Relaxed structures: MgTe/Hg0.25Mg0.75Te on CdTe(001)

Each layer is strained to the substrate's lattice, and an alloy is one quasirandom cell.

A superlattice of the two layers (Hg7Mg41Te48), relaxed in r2SCAN:
96
Lattice="9.232 0 0 0 9.232 0 0 0 38.2794" pbc="T T T"
Mg 0.003 0 0.81
Mg 4.617 -0.001 0.815
Mg 0.002 4.614 0.813
Mg 4.616 4.614 0.821
Te 2.309 0 2.395
Te 6.927 0 2.403
Te 2.307 4.615 2.398
Te 6.927 4.615 2.406
Mg 2.308 2.306 3.983
Mg 6.925 2.307 3.989
Mg 2.308 6.924 3.982
Mg 6.925 6.924 3.988
Te 0.002 2.307 5.573
Te 4.615 2.307 5.572
Te 0.002 6.924 5.573
Te 4.615 6.924 5.572
Mg 0 -0.001 7.157
Mg 4.615 0 7.157
Mg 0.001 4.616 7.157
Mg 4.615 4.616 7.157
Te 2.308 0 8.744
Te 6.924 0 8.744
Te 2.308 4.616 8.745
Te 6.924 4.616 8.744
Mg 2.306 2.307 10.33
Mg 6.924 2.307 10.33
Mg 2.306 6.924 10.33
Mg 6.924 6.924 10.33
Te -0.001 2.307 11.918
Te 4.614 2.306 11.915
Te -0.001 6.925 11.918
Te 4.614 6.926 11.915
Mg 0 0 13.506
Mg 4.613 0 13.503
Mg 4.612 4.616 13.496
Mg 9.231 4.616 13.502
Te 2.307 0 15.094
Te 6.921 0 15.089
Te 2.309 4.616 15.088
Te 6.918 4.616 15.082
Mg 2.314 2.309 16.678
Mg 6.912 2.31 16.67
Mg 2.315 6.923 16.676
Mg 6.911 6.922 16.669
Te 9.225 2.352 18.238
Te 9.225 6.878 18.237
Te 4.616 2.313 18.272
Te 4.616 6.919 18.272
Mg 4.631 0 19.842
Mg 4.634 4.616 19.867
Mg 9.213 4.616 19.881
Hg 9.209 9.23 19.855
Te 2.334 0.002 21.446
Te 2.311 4.616 21.421
Te 6.878 0.002 21.502
Te 6.921 4.615 21.474
Hg 2.313 2.314 23.096
Mg 6.929 2.316 23.067
Hg 2.314 6.921 23.092
Mg 6.929 6.917 23.062
Te 4.665 2.311 24.714
Te 9.193 2.309 24.709
Te 4.667 6.923 24.708
Te 9.192 6.925 24.703
Mg 4.626 0 26.282
Mg 9.226 0.001 26.283
Mg 4.627 4.617 26.283
Mg 9.225 4.618 26.282
Te 2.311 4.667 27.84
Te 2.31 9.193 27.847
Te 6.925 4.618 27.88
Te 6.925 9.228 27.883
Hg 2.315 2.316 29.461
Mg 6.916 2.307 29.453
Mg 2.313 6.929 29.489
Mg 6.914 6.924 29.469
Te 9.223 6.88 31.043
Te 4.656 2.313 31.1
Te 9.195 2.346 31.07
Te 4.618 6.92 31.073
Mg 4.634 4.625 32.676
Mg 9.215 4.624 32.692
Mg 4.627 9.223 32.651
Hg 9.203 9.224 32.674
Te 2.312 4.616 34.229
Te 6.922 4.616 34.287
Te 2.332 9.231 34.253
Te 6.87 9.227 34.318
Hg 2.313 2.313 35.901
Mg 6.926 2.315 35.876
Hg 2.314 6.919 35.901
Mg 6.927 6.913 35.882
Te 4.662 2.31 37.523
Te 9.193 2.308 37.514
Te 4.662 6.919 37.526
Te 9.195 6.922 37.517
